Relaxed structures from a DFT study of these cases:
- an N dangling bond (backed by two Si) with added H near the interface of SiO2 on Si3N4
- an N dangling bond (backed by two Si) near the interface of SiO2 on Si3N4

They can include metastable forms and reference structures, such as a clean host or a free molecule. Learned potentials proposed many of the starting structures, and made any amorphous part.

A periodic cell (H10N81O75Si97, charge -1), relaxed in r2SCAN:
263
Lattice="11.3 0 0 0 11.3 0 0.0291 0.0511 25.4063" pbc="T T T"
O 6.303 10.155 0.132
N 1.794 6.48 0.346
Si 6.836 8.624 0.274
Si 3.208 9.734 0.31
O 10.475 10.582 0.313
O 9.015 5.883 0.369
N 10.707 7.86 0.424
Si 9.629 2.258 0.685
O 4.973 5.921 0.773
N 4.178 8.384 0.812
O 11.083 2.952 0.922
N 1.657 9.281 0.866
Si 1.15 2.016 1.05
Si 6.111 4.815 1.084
N 3.76 11.163 1.071
N 8.298 3.104 1.275
Si 3.471 3.83 1.318
Si 5.496 10.914 1.277
Si 10.014 6.609 1.423
N 6.256 1.05 1.599
O 2.562 2.523 1.649
N 5.083 3.517 1.71
N 9.255 0.875 1.818
N 6.588 7.969 1.848
Si 10.608 11.125 1.875
N 11.22 5.508 1.998
Si 1.553 6.148 1.98
Si 7.763 1.603 2.059
N 0.664 0.883 2.205
N 2.707 4.945 2.33
N 7.108 5.288 2.422
Si 4.961 8.396 2.462
Si 1.297 9.196 2.571
Si 5.512 2.165 2.715
Si 8.036 3.902 2.79
N 10.969 9.776 2.85
N 5.197 10.078 2.784
N 9.141 7.1 2.902
H 10.263 9.053 2.944
Si 3.753 11.027 2.872
Si 7.374 6.938 2.957
N 1.438 7.555 3.065
N 7.074 2.553 3.401
Si 10.991 4.618 3.45
N 2.368 10.204 3.496
N 4.298 1.277 3.625
N 0.881 3.413 3.733
N 9.498 3.837 3.718
N 4.311 7.562 3.736
Si 0.707 1.691 3.825
Si 2.389 4.236 3.848
H 9.716 1.833 4.069
N 10.463 1.269 4.445
Si 9.656 6.706 4.541
N 11.165 5.996 4.638
N 6.837 7.345 4.593
N 2.376 5.632 4.75
Si 1.37 6.925 4.703
N 1.954 1.14 4.91
N 3.451 3.52 4.989
Si 3.524 1.861 5.101
N 8.455 5.522 5.136
Si 5.203 7.252 5.079
Si 1.897 10.71 5.088
H 7.412 2.444 5.198
Si 9.045 3.987 5.439
N 0.33 10.396 5.668
Si 10.283 0.294 5.774
Si 3.32 4.993 5.949
Si 7.774 6.809 5.926
N 9.26 7.757 5.861
N 8.07 2.68 5.953
N 4.864 5.681 6.029
N 1.857 7.695 6.21
N 3.077 10.136 6.23
H 10.903 4.922 6.323
N 8.922 10.666 6.277
H 5.564 10.674 6.408
N 10.219 4.232 6.62
N 5.082 8.273 6.567
N 4.176 1.524 6.686
Si 3.372 8.506 6.772
Si 9.289 9.062 6.897
Si 4.289 11.117 6.957
N 10.742 0.841 7.309
N 2.288 5.164 7.382
Si 5.784 5.273 7.424
N 7.016 6.536 7.42
Si 0.365 10.625 7.37
Si 7.47 2.48 7.543
N 6.067 3.536 7.648
Si 1.833 6.789 7.731
Si 6.328 8.122 7.845
N 7.702 9.152 7.766
Si 7.987 10.883 7.75
N 6.804 0.859 7.923
N 10.764 9.28 7.957
Si 4.68 2.543 8.081
N 1.636 0.192 8.152
Si 10.268 3.776 8.225
N 0.6 3.141 8.288
N 3.168 7.688 8.323
Si 0.537 1.478 8.408
N 8.931 2.709 8.503
Si 1.967 4.057 8.629
N 4.225 10.835 8.695
N 3.273 3.078 8.888
N 4.904 5.531 8.859
N 0.594 6.948 8.952
Si 5.669 0.365 9.235
N 8.884 11.165 9.195
Si 0.246 8.6 9.302
Si 4.296 7.01 9.434
Si 2.608 10.954 9.433
N 5.62 8.137 9.474
Si 9.407 1.466 9.592
N 10.231 4.843 9.572
H 5.301 4.989 9.619
N 5.107 1.853 9.716
N 1.702 9.54 9.881
N 11.091 1.261 9.977
H 9.339 4.914 10.039
N 1.705 4.813 10.174
Si 0.249 5.73 10.197
N 6.47 10.646 10.309
Si 3.577 2.288 10.417
N 2.423 0.982 10.679
Si 8.056 11.177 10.678
Si 5.865 9.133 10.84
N 10.902 8.686 10.896
N 8.439 1.579 10.992
N 3.856 6.494 11.038
H 8.793 7.048 11.045
Si 0.659 0.858 11.372
Si 2.925 5.018 11.352
Si 1.172 9.211 11.472
N 3.675 3.473 11.718
N 11.163 6.245 11.84
Si 9.975 7.539 11.768
O 7.033 8.738 11.942
N 4.462 9.181 11.917
N 8.705 10.752 12.241
Si 3.759 7.641 12.315
N 0.944 10.675 12.289
N 2.031 8.012 12.415
Si 9.084 1.166 12.498
N 10.784 1.594 12.605
O 2.23 5.409 12.787
O 5.619 4.744 12.931
Si 1.147 6.606 12.936
Si 7.431 9.941 13.004
N 6.084 11.07 13.045
Si 4.536 3.542 13.252
N 9.622 8.162 13.327
Si 4.604 10.251 13.317
H 10.18 8.992 13.509
O 3.258 11.136 13.542
O 5.421 2.253 13.611
O 8.051 1.629 13.695
N 4.659 7.055 13.756
Si 1.694 10.748 13.811
Si 6.014 5.968 13.912
O 7.466 6.754 13.903
Si 6.513 1.147 13.97
Si 0.121 1.892 14.136
O 1.218 3.07 14.175
O 0.831 6.871 14.522
Si 8.421 7.95 14.525
O 0.905 0.562 14.643
O 3.615 3.753 14.624
O 1.514 9.425 14.694
N 7.57 9.447 14.656
N 4.843 9.55 14.904
O 10.279 2.222 15.213
Si 4.516 7.921 15.245
O 6.198 5.164 15.324
Si 2.258 3.29 15.413
O 6.39 0.533 15.487
Si 1.526 8.012 15.461
Si 6.283 10.19 15.638
O 3.048 7.622 15.836
O 9.122 7.774 15.971
O 2.434 1.871 16.241
O 5.634 7.405 16.334
O 1.525 4.357 16.45
Si 6.333 5.974 16.713
Si 10.25 2.006 16.808
O 10.498 5.783 16.819
O 0.812 8.228 16.888
O 8.752 1.564 17.15
Si 9.307 6.79 17.237
O 6.157 9.954 17.25
O 0.086 0.964 17.267
O 7.827 6.101 17.334
Si 1.694 0.894 17.366
Si 0.217 4.67 17.405
O 1.967 10.57 17.478
O 10.593 3.366 17.58
O 5.472 5.136 17.752
Si 1.213 9.249 18.1
O 4.686 2.795 18.367
Si 7.977 1.79 18.541
O 7.28 3.254 18.593
Si 5.835 10.77 18.62
O 6.836 0.704 18.696
O 2.262 1.573 18.728
Si 5.802 3.914 18.741
O 9.675 7.503 18.66
O 11.088 9.704 18.731
O 4.379 0.164 18.756
O 0.609 5.131 18.889
Si 3.829 1.647 19.129
O 2.092 8.4 19.193
Si 9.978 8.843 19.548
O 9.06 1.484 19.692
O 8.555 9.571 19.768
O 6.03 9.841 19.938
O 5.735 4.621 20.184
O 3.834 6.565 20.212
Si 0.74 4.981 20.496
Si 2.504 7.476 20.486
O 3.928 2.118 20.669
O 1.845 3.817 20.703
O 1.312 6.447 20.937
Si 7.369 9.839 20.863
Si 4.837 5.618 21.094
O 10.603 8.737 21.051
Si 8.97 0.989 21.234
O 10.649 4.549 21.267
Si 3.129 3.248 21.509
O 7.66 11.331 21.482
O 10.232 0.053 21.601
O 2.876 8.467 21.719
O 8.955 2.413 22.009
O 3.988 4.545 21.97
O 5.799 6.54 21.977
O 7.27 8.712 22.016
Si 10.826 9.948 22.146
Si 10.035 3.556 22.447
O 1.103 10.26 22.366
O 2.647 2.459 22.804
Si 6.805 7.408 22.899
O 11.28 2.683 22.969
Si 2.176 9.206 22.971
O 8.093 6.496 23.287
O 10.099 9.451 23.494
Si 1.393 2.941 23.678
O 9.318 4.331 23.675
O 1.436 4.624 23.732
O 1.258 8.143 23.786
O 3.661 6.551 23.993
O 3.207 9.837 24.055
Si 8.327 5.365 24.445
N 6.092 7.791 24.398
Si 2.526 5.51 24.579
H 9.538 1.821 24.718
O 1.48 1.869 24.889
O 6.91 4.775 25.014
Si 4.676 7.184 25.144
Si 9.931 9.253 25.093
O 3.332 4.23 25.17
Si 1.064 7.993 25.386
O 8.416 8.859 25.361

A periodic cell (H10N81O75Si97, net moment 1 μB), relaxed in r2SCAN:
263
Lattice="11.3 0 0 0 11.3 0 0.0291 0.0511 25.4063" pbc="T T T"
O 6.301 10.146 0.119
Si 6.861 8.623 0.233
N 1.809 6.479 0.336
Si 3.21 9.741 0.29
O 10.503 10.585 0.316
O 9.019 5.885 0.364
N 10.721 7.866 0.419
Si 9.644 2.253 0.679
O 4.991 5.922 0.765
N 4.178 8.37 0.79
O 11.09 2.959 0.94
N 1.672 9.277 0.864
Si 1.156 2.018 1.051
Si 6.121 4.8 1.061
N 3.774 11.159 1.069
N 8.31 3.095 1.271
Si 3.481 3.822 1.309
Si 5.508 10.918 1.261
Si 10.021 6.618 1.404
N 6.272 1.041 1.606
O 2.566 2.526 1.657
N 5.094 3.509 1.702
N 9.269 0.868 1.821
N 6.606 7.961 1.818
Si 10.626 11.124 1.877
N 11.233 5.535 2.007
Si 1.573 6.147 1.965
Si 7.781 1.596 2.06
N 0.677 0.886 2.214
N 2.729 4.95 2.324
N 7.112 5.276 2.405
Si 4.999 8.414 2.362
Si 1.317 9.201 2.565
Si 5.526 2.162 2.713
Si 8.047 3.895 2.778
N 10.989 9.767 2.849
N 5.197 10.06 2.773
Si 7.379 6.913 2.927
N 9.14 7.108 2.889
H 10.277 9.048 2.933
Si 3.758 11.032 2.871
N 1.532 7.558 3.073
N 7.086 2.552 3.398
Si 10.995 4.634 3.451
N 2.387 10.197 3.503
N 4.312 1.273 3.626
N 0.889 3.437 3.743
N 9.499 3.864 3.723
N 4.439 7.507 3.708
Si 0.71 1.706 3.829
Si 2.403 4.25 3.842
H 9.717 1.85 4.075
N 10.466 1.289 4.449
Si 9.658 6.735 4.528
N 11.172 6.027 4.639
N 6.775 7.321 4.556
N 2.433 5.67 4.735
Si 1.377 6.932 4.716
N 1.959 1.144 4.904
N 3.439 3.52 4.994
Si 3.528 1.859 5.104
N 8.444 5.564 5.115
Si 1.894 10.716 5.093
H 7.407 2.461 5.201
Si 5.192 7.165 5.187
Si 9.028 4.019 5.442
N 0.326 10.405 5.666
Si 10.279 0.307 5.776
N 9.232 7.799 5.827
Si 7.768 6.844 5.919
N 8.058 2.713 5.955
Si 3.298 4.971 5.971
N 4.856 5.641 6.055
N 1.861 7.701 6.218
N 3.074 10.14 6.236
N 8.912 10.685 6.275
H 10.856 4.994 6.358
H 5.555 10.665 6.416
N 10.175 4.296 6.641
N 5.061 8.257 6.574
N 4.178 1.529 6.685
Si 3.353 8.523 6.81
Si 9.283 9.086 6.894
Si 4.285 11.125 6.967
N 10.736 0.848 7.309
N 2.269 5.163 7.38
N 7.002 6.548 7.403
Si 0.359 10.634 7.373
Si 7.468 2.483 7.55
Si 5.793 5.26 7.457
N 6.064 3.535 7.662
Si 1.823 6.79 7.746
N 7.69 9.161 7.754
Si 7.979 10.896 7.755
N 6.795 0.866 7.922
Si 6.325 8.13 7.866
N 10.755 9.282 7.947
N 1.631 0.202 8.149
Si 4.672 2.543 8.093
Si 10.25 3.793 8.237
N 0.582 3.152 8.27
N 3.16 7.684 8.338
Si 0.528 1.488 8.411
N 8.928 2.71 8.504
Si 1.951 4.057 8.639
N 4.217 10.836 8.697
N 3.261 3.081 8.887
N 4.907 5.535 8.875
N 0.575 6.948 8.945
Si 5.661 0.366 9.242
N 8.878 11.168 9.196
Si 0.23 8.603 9.303
Si 2.594 10.96 9.439
Si 4.292 7.011 9.455
N 5.614 8.141 9.478
Si 9.402 1.468 9.599
N 10.212 4.855 9.585
H 5.275 4.98 9.64
N 5.095 1.854 9.717
N 1.687 9.543 9.873
N 11.087 1.27 9.976
H 9.362 4.823 10.128
N 1.698 4.823 10.173
Si 0.236 5.735 10.208
N 6.467 10.645 10.305
Si 3.565 2.292 10.426
N 2.413 0.986 10.677
Si 8.051 11.179 10.685
N 10.89 8.687 10.893
Si 5.859 9.139 10.854
N 8.433 1.582 10.993
N 3.85 6.494 11.047
H 8.781 7.05 11.049
Si 0.647 0.861 11.38
Si 2.915 5.019 11.362
Si 1.162 9.212 11.472
N 3.667 3.476 11.718
N 11.152 6.25 11.843
Si 9.961 7.542 11.773
O 7.032 8.742 11.942
N 4.455 9.184 11.918
N 8.701 10.755 12.242
Si 3.752 7.644 12.325
N 0.939 10.676 12.285
N 2.021 8.011 12.408
Si 9.078 1.17 12.504
N 10.779 1.599 12.604
O 2.217 5.409 12.79
O 5.61 4.749 12.928
Si 1.137 6.61 12.942
Si 7.429 9.943 13.012
N 6.081 11.071 13.042
Si 4.533 3.545 13.258
N 9.613 8.167 13.329
Si 4.6 10.255 13.323
H 10.182 8.987 13.523
O 3.252 11.14 13.536
O 5.416 2.253 13.603
O 8.045 1.632 13.697
N 4.65 7.059 13.758
Si 1.69 10.749 13.812
Si 6.008 5.971 13.915
O 7.458 6.76 13.899
Si 6.507 1.149 13.973
Si 0.117 1.895 14.139
O 1.22 3.067 14.169
O 0.823 6.875 14.524
Si 8.414 7.95 14.53
O 0.895 0.56 14.64
O 3.612 3.755 14.624
O 1.515 9.422 14.687
N 7.566 9.448 14.66
N 4.838 9.553 14.906
O 10.276 2.227 15.213
O 6.194 5.166 15.323
Si 4.51 7.923 15.251
Si 2.255 3.288 15.413
O 6.382 0.534 15.487
Si 1.522 8.014 15.465
Si 6.279 10.192 15.643
O 3.043 7.622 15.84
O 9.119 7.772 15.971
O 2.433 1.868 16.236
O 5.631 7.407 16.334
O 1.519 4.353 16.447
Si 6.329 5.975 16.714
Si 10.247 2.003 16.808
O 10.495 5.78 16.822
O 0.805 8.231 16.888
O 8.751 1.552 17.146
Si 9.303 6.787 17.238
O 0.086 0.962 17.261
O 7.823 6.102 17.336
O 6.155 9.952 17.252
Si 1.693 0.893 17.364
Si 0.212 4.665 17.405
O 1.969 10.57 17.473
O 10.587 3.362 17.583
O 5.464 5.136 17.75
Si 1.215 9.252 18.097
O 4.683 2.79 18.36
Si 7.973 1.787 18.534
O 7.278 3.252 18.576
Si 5.832 10.768 18.622
O 6.833 0.702 18.702
O 2.26 1.573 18.727
Si 5.8 3.908 18.73
O 9.675 7.503 18.659
O 11.092 9.708 18.734
O 4.375 0.159 18.757
O 0.612 5.126 18.888
Si 3.826 1.644 19.124
O 2.095 8.399 19.189
Si 9.98 8.844 19.54
O 9.056 1.491 19.69
O 8.56 9.577 19.761
O 6.031 9.838 19.94
O 5.736 4.606 20.179
O 3.841 6.56 20.204
Si 0.745 4.978 20.491
Si 2.511 7.471 20.475
O 3.929 2.113 20.666
O 1.844 3.811 20.711
O 1.321 6.443 20.936
Si 7.374 9.841 20.853
O 10.603 8.739 21.048
Si 4.84 5.607 21.081
Si 8.97 0.991 21.227
O 10.655 4.548 21.27
Si 3.135 3.243 21.505
O 7.666 11.327 21.486
O 10.239 0.062 21.595
O 2.889 8.462 21.711
O 8.956 2.411 22.012
O 3.989 4.544 21.969
O 5.806 6.527 21.969
O 7.284 8.708 22.007
Si 10.834 9.957 22.128
Si 10.043 3.549 22.438
O 1.113 10.264 22.355
O 2.659 2.455 22.808
Si 6.819 7.399 22.87
O 11.283 2.67 22.966
Si 2.186 9.209 22.95
O 8.105 6.492 23.279
O 10.118 9.463 23.488
Si 1.397 2.929 23.667
O 9.338 4.323 23.68
O 1.435 4.613 23.738
O 1.273 8.147 23.779
O 3.669 6.541 23.979
O 3.216 9.838 24.045
Si 8.342 5.359 24.43
N 6.106 7.786 24.379
Si 2.533 5.5 24.564
H 9.564 1.812 24.716
O 1.483 1.868 24.893
O 6.924 4.765 25.001
Si 4.693 7.167 25.112
Si 9.956 9.266 25.08
O 3.348 4.231 25.167
Si 1.077 7.992 25.373
O 8.439 8.875 25.359

A periodic cell (H10N81O75Si97, charge +2, net moment 1 μB), relaxed in r2SCAN:
263
Lattice="11.3 0 0 0 11.3 0 0.0291 0.0511 25.4063" pbc="T T T"
Si 6.894 8.682 0.046
O 6.27 10.182 0.017
O 9.008 5.907 0.344
N 1.809 6.471 0.342
Si 3.207 9.739 0.263
O 10.568 10.587 0.305
N 10.727 7.883 0.392
Si 9.678 2.205 0.632
O 5.039 5.932 0.717
N 4.199 8.357 0.746
O 11.1 2.937 0.943
N 1.697 9.253 0.879
Si 1.173 2.007 1.048
Si 6.119 4.749 0.958
N 3.769 11.156 1.055
N 8.344 3.049 1.222
Si 5.502 10.942 1.183
Si 3.477 3.824 1.321
Si 10.053 6.622 1.35
N 6.282 1.039 1.572
N 6.691 7.989 1.628
O 2.558 2.539 1.698
N 5.098 3.498 1.679
N 9.287 0.83 1.803
Si 10.659 11.106 1.867
Si 7.803 1.56 2.022
N 11.228 5.544 2.021
Si 1.581 6.15 1.972
N 0.693 0.881 2.225
Si 5.128 8.454 2.203
N 7.146 5.231 2.277
N 2.747 4.962 2.351
Si 1.342 9.182 2.574
Si 5.541 2.152 2.686
Si 8.058 3.857 2.694
Si 7.421 6.866 2.651
N 5.241 10.056 2.718
Si 3.783 11.02 2.849
N 9.119 7.126 2.867
H 10.309 9.031 2.892
N 11.016 9.757 2.857
N 1.53 7.542 3.105
N 7.11 2.538 3.365
Si 10.976 4.666 3.477
N 2.434 10.167 3.511
N 4.337 1.258 3.615
N 9.453 3.924 3.741
N 5.033 7.495 3.736
Si 0.706 1.7 3.829
N 0.856 3.451 3.777
Si 2.385 4.251 3.856
H 9.688 1.775 4.042
N 6.371 7.191 4.082
N 10.459 1.28 4.457
Si 9.516 6.77 4.522
N 11.071 6.042 4.675
Si 1.334 6.925 4.748
N 2.408 5.666 4.77
N 1.969 1.133 4.894
N 3.436 3.517 4.999
Si 3.539 1.848 5.088
N 8.219 5.66 5.094
Si 1.92 10.701 5.095
H 7.436 2.377 5.197
Si 8.839 4.082 5.367
Si 5.33 7.047 5.439
N 0.354 10.393 5.681
Si 10.282 0.26 5.762
N 8.025 2.732 5.967
Si 3.282 4.95 5.996
N 9.309 7.648 6.051
N 4.891 5.567 6.152
N 1.883 7.698 6.237
N 3.117 10.111 6.234
N 8.92 10.615 6.285
H 5.578 10.639 6.433
H 10.53 5.241 6.485
N 4.188 1.509 6.667
Si 8.461 6.273 6.66
N 5.18 8.218 6.65
Si 3.387 8.511 6.839
N 9.673 4.814 6.89
Si 9.325 9.066 6.978
Si 4.309 11.114 6.976
N 10.707 0.851 7.285
N 2.284 5.173 7.402
Si 0.373 10.665 7.392
Si 7.434 2.444 7.576
Si 5.795 5.172 7.594
N 7.087 6.41 7.612
N 6.033 3.475 7.703
Si 1.839 6.796 7.772
Si 8.007 10.87 7.807
N 6.804 0.831 7.929
N 7.771 9.119 7.867
Si 6.438 8.073 7.977
N 10.788 9.308 7.978
N 1.618 0.278 8.15
Si 4.598 2.507 8.1
N 0.433 3.275 8.115
N 3.199 7.673 8.348
Si 0.477 1.568 8.359
Si 10.12 3.9 8.356
N 8.889 2.732 8.515
Si 1.879 4.068 8.632
N 4.207 10.829 8.698
N 3.152 3.023 8.859
N 0.566 6.943 8.947
N 4.871 5.49 8.958
N 8.907 11.194 9.225
Si 5.646 0.358 9.262
Si 0.251 8.616 9.329
Si 2.575 10.994 9.443
Si 4.302 7.005 9.505
N 5.649 8.109 9.528
Si 9.401 1.498 9.631
N 5.045 1.847 9.705
N 10.136 4.921 9.707
H 5.234 4.968 9.752
N 1.694 9.559 9.867
N 11.103 1.389 9.957
N 1.656 4.801 10.181
Si 0.227 5.764 10.26
N 6.477 10.645 10.303
Si 3.526 2.296 10.441
H 9.428 4.731 10.406
N 2.398 0.99 10.694
Si 8.053 11.198 10.714
N 10.901 8.699 10.902
Si 5.873 9.145 10.897
N 8.427 1.61 11.009
N 3.813 6.505 11.067
H 8.783 7.083 11.072
Si 0.638 0.894 11.386
Si 2.889 5.022 11.377
Si 1.171 9.234 11.486
N 3.658 3.49 11.706
Si 9.957 7.576 11.803
N 11.152 6.28 11.875
N 4.46 9.191 11.925
O 7.059 8.765 11.961
N 0.93 10.701 12.277
N 8.707 10.784 12.258
Si 3.749 7.659 12.352
N 2.02 8.031 12.417
Si 9.076 1.199 12.529
N 10.778 1.631 12.595
O 2.195 5.416 12.797
O 5.601 4.772 12.911
Si 1.137 6.633 12.973
Si 7.442 9.965 13.042
N 6.087 11.087 13.041
Si 4.536 3.564 13.261
N 9.613 8.201 13.349
Si 4.605 10.271 13.338
O 3.248 11.147 13.523
O 5.415 2.265 13.578
H 10.21 8.989 13.582
O 8.04 1.658 13.709
N 4.646 7.07 13.764
Si 1.686 10.765 13.814
Si 6.011 5.985 13.914
O 7.454 6.786 13.887
Si 6.5 1.167 13.982
Si 0.122 1.92 14.14
O 1.236 3.078 14.154
O 0.825 6.894 14.544
Si 8.409 7.963 14.547
O 0.885 0.575 14.628
O 3.616 3.772 14.616
O 1.506 9.436 14.681
N 7.571 9.469 14.681
N 4.845 9.566 14.91
O 10.276 2.251 15.203
O 6.207 5.17 15.309
Si 4.517 7.936 15.262
Si 2.261 3.294 15.412
O 6.37 0.551 15.49
Si 1.527 8.037 15.481
Si 6.279 10.208 15.66
O 3.048 7.644 15.845
O 9.12 7.77 15.976
O 2.442 1.869 16.22
O 5.646 7.412 16.325
O 1.518 4.352 16.44
Si 6.335 5.973 16.709
Si 10.248 2.003 16.8
O 10.499 5.777 16.817
O 0.81 8.243 16.898
O 8.757 1.53 17.127
O 0.094 0.963 17.236
Si 9.307 6.779 17.238
O 7.824 6.098 17.338
O 6.155 9.958 17.26
Si 1.699 0.899 17.352
Si 0.212 4.659 17.401
O 1.986 10.578 17.459
O 10.584 3.358 17.583
O 5.451 5.134 17.726
Si 1.231 9.27 18.097
O 4.678 2.774 18.326
Si 7.972 1.79 18.508
O 7.277 3.253 18.516
Si 5.83 10.775 18.629
O 6.834 0.707 18.709
O 2.257 1.579 18.717
Si 5.796 3.892 18.686
O 9.688 7.503 18.651
O 11.106 9.732 18.72
O 4.369 0.151 18.76
O 0.624 5.118 18.883
Si 3.825 1.64 19.11
O 2.105 8.416 19.194
Si 9.993 8.856 19.506
O 9.055 1.525 19.674
O 8.578 9.6 19.718
O 6.041 9.845 19.946
O 5.734 4.569 20.145
O 3.849 6.543 20.16
Si 0.762 4.975 20.482
Si 2.529 7.46 20.452
O 3.94 2.112 20.651
O 1.848 3.8 20.723
Si 7.406 9.851 20.819
O 1.339 6.439 20.931
Si 4.846 5.585 21.027
O 10.617 8.749 21.017
Si 8.995 1 21.199
O 10.677 4.545 21.274
O 10.291 0.091 21.542
Si 3.154 3.239 21.492
O 7.711 11.319 21.484
O 2.935 8.424 21.71
O 5.829 6.506 21.903
O 8.979 2.406 22.018
O 4.001 4.548 21.954
O 7.34 8.693 21.959
Si 10.886 9.984 22.056
O 1.17 10.261 22.293
Si 10.076 3.535 22.424
O 2.699 2.459 22.815
Si 6.846 7.381 22.775
Si 2.216 9.201 22.912
O 11.306 2.645 22.97
O 8.119 6.476 23.244
O 10.207 9.506 23.443
Si 1.422 2.912 23.654
O 9.393 4.312 23.692
O 1.438 4.597 23.754
O 1.302 8.157 23.775
O 3.664 6.529 23.961
O 3.227 9.84 24.032
N 6.106 7.801 24.273
Si 8.368 5.345 24.381
Si 2.532 5.492 24.556
H 9.612 1.751 24.676
O 1.521 1.864 24.901
O 6.949 4.719 24.931
Si 4.722 7.16 25.039
Si 10.005 9.301 25.012
O 3.359 4.243 25.187
O 8.464 8.967 25.213
Si 1.094 7.989 25.358
